Relaxed surfaces of NaAgF4 (I4/mcm)

Miller indices refer to the conventional cell with roughly a = 5.5 Å, c = 10.6 Å. A slab's termination, or an adsorbate's site, needn't be the most stable one. Unless it was free, the lattice is the bulk crystal's, which may come from another functional.

A (100) slab (8 Ag, 32 F and 8 Na atoms), relaxed in r2SCAN+rVV10:
48
Lattice="5.447 0 0 0 10.3833 0 0 0 24.9608" pbc="T T F"
F 1.54 1.329 7.45
F 3.907 3.863 7.45
F 3.907 6.52 7.45
F 1.54 9.055 7.45
Ag 2.567 0 8.35
Ag 2.88 5.192 8.35
Na 0 2.596 8.499
Na 0 7.787 8.499
F 3.664 1.323 9.245
F 1.783 3.868 9.245
F 1.783 6.515 9.245
F 3.664 9.06 9.245
F 0.962 1.335 10.184
F 4.485 3.857 10.184
F 4.485 6.526 10.184
F 0.962 9.048 10.184
Ag 5.4 0 11.131
Na 2.724 2.596 11.068
Ag 0.047 5.192 11.131
Na 2.724 7.787 11.068
F 4.398 1.333 12.085
F 1.049 3.859 12.085
F 1.049 6.525 12.085
F 4.398 9.05 12.085
F 1.675 1.333 12.876
F 3.772 3.859 12.876
F 3.772 6.525 12.876
F 1.675 9.05 12.876
Ag 2.677 0 13.83
Ag 2.77 5.192 13.83
Na 0 2.596 13.893
Na 0 7.787 13.893
F 3.686 1.335 14.777
F 1.761 3.857 14.777
F 1.761 6.526 14.777
F 3.686 9.048 14.777
F 0.94 1.323 15.716
F 4.507 3.868 15.716
F 4.507 6.515 15.716
F 0.94 9.06 15.716
Na 2.724 2.596 16.462
Na 2.724 7.787 16.462
Ag 5.29 0 16.611
Ag 0.157 5.192 16.611
F 4.263 1.329 17.511
F 1.184 3.863 17.511
F 1.184 6.52 17.511
F 4.263 9.055 17.511

A (112) slab (8 Ag, 32 F and 8 Na atoms), relaxed in r2SCAN+rVV10:
48
Lattice="6.4644 0 0 0 7.7033 0 0 0 27.9216" pbc="T T F"
F 2.747 1.926 7.442
F 1.82 4.413 8.613
F 1.82 7.142 8.613
F 4.976 1.926 8.936
Ag 3.067 1.926 9.289
Ag 2.94 5.777 9.33
Na 6.272 0.126 9.437
Na 6.272 3.726 9.437
F 1.166 1.926 9.704
F 4.125 4.411 10.002
F 4.125 7.144 10.002
F 0.353 5.777 10.489
F 3.346 1.926 11.217
F 6.132 0.528 11.688
F 6.132 3.324 11.688
F 2.57 5.777 12.003
Na 3.945 0.013 12.38
Na 3.945 3.838 12.38
Ag 0.677 5.777 12.39
Ag 0.754 1.926 12.452
F 5.251 5.777 12.758
F 1.828 0.533 13.223
F 1.828 3.319 13.223
F 4.653 1.926 13.634
F 0.97 5.777 14.288
F 3.796 4.385 14.698
F 3.796 7.17 14.698
F 0.372 1.926 15.163
Ag 4.947 1.926 15.532
Na 1.679 3.865 15.541
Ag 4.87 5.777 15.47
Na 1.679 7.69 15.541
F 3.054 1.926 15.919
F 5.956 4.38 16.234
F 5.956 7.175 16.234
F 2.278 5.777 16.704
F 5.271 1.926 17.433
F 1.498 0.559 17.92
F 1.498 3.292 17.92
F 4.458 5.777 18.217
Na 5.816 3.977 18.485
Na 5.816 7.578 18.485
Ag 2.684 1.926 18.592
Ag 2.556 5.777 18.633
F 0.648 5.777 18.985
F 3.804 0.561 19.308
F 3.804 3.291 19.308
F 2.877 5.777 20.48

A (102) slab (12 Ag, 48 F and 12 Na atoms), relaxed in r2SCAN+rVV10:
72
Lattice="5.447 0 0 0 15.0497 0 0 0 27.4989" pbc="T T F"
F 4.502 1.373 7.441
F 0.945 8.898 7.441
F 4.491 7.512 8.848
F 0.956 15.036 8.848
Ag 5.441 1.64 9.041
Ag 0.006 9.164 9.041
Na 5.358 5.481 9.171
Na 0.089 13.005 9.171
F 4.545 3.349 9.27
F 1.716 6.837 9.324
F 0.902 10.874 9.27
F 3.732 14.362 9.324
F 1.043 1.941 10.652
F 3.694 5.505 10.703
F 4.404 9.466 10.652
F 1.753 13.029 10.703
Ag 2.705 7.152 10.923
Ag 2.742 14.677 10.923
Na 2.832 3.35 10.984
Na 2.615 10.874 10.984
F 3.768 1.247 11.169
F 1.015 4.921 11.153
F 1.679 8.772 11.169
F 4.432 12.446 11.153
F 4.507 3.533 12.562
F 3.702 7.412 12.553
F 0.94 11.057 12.562
F 1.745 14.936 12.553
Na 0.04 1.42 12.788
Ag 0.039 5.172 12.799
Na 5.407 8.945 12.788
Ag 5.408 12.697 12.799
F 1.783 3.004 13.064
F 1.008 6.813 13.06
F 3.664 10.529 13.064
F 4.44 14.338 13.06
F 3.731 1.6 14.439
F 4.507 5.409 14.435
F 1.716 9.125 14.439
F 0.941 12.934 14.435
Ag 2.763 3.241 14.699
Na 2.764 6.993 14.711
Ag 2.684 10.766 14.699
Na 2.683 14.518 14.711
F 0.979 1.002 14.946
F 1.783 4.881 14.937
F 4.468 8.526 14.946
F 3.664 12.405 14.937
F 3.739 3.492 16.346
F 1.044 7.166 16.33
F 1.709 11.017 16.346
F 4.403 14.691 16.33
Na 0.109 5.064 16.515
Na 5.338 12.588 16.515
Ag 5.428 1.261 16.576
Ag 0.019 8.786 16.576
F 0.971 2.908 16.796
F 3.766 6.472 16.847
F 4.477 10.433 16.796
F 1.681 13.996 16.847
F 4.439 1.576 18.175
F 1.822 5.064 18.229
F 1.008 9.1 18.175
F 3.625 12.589 18.229
Na 2.634 2.933 18.328
Na 2.813 10.457 18.328
Ag 2.717 6.773 18.458
Ag 2.73 14.298 18.458
F 1.768 0.902 18.651
F 3.679 8.426 18.651
F 1.779 7.04 20.058
F 3.668 14.565 20.058
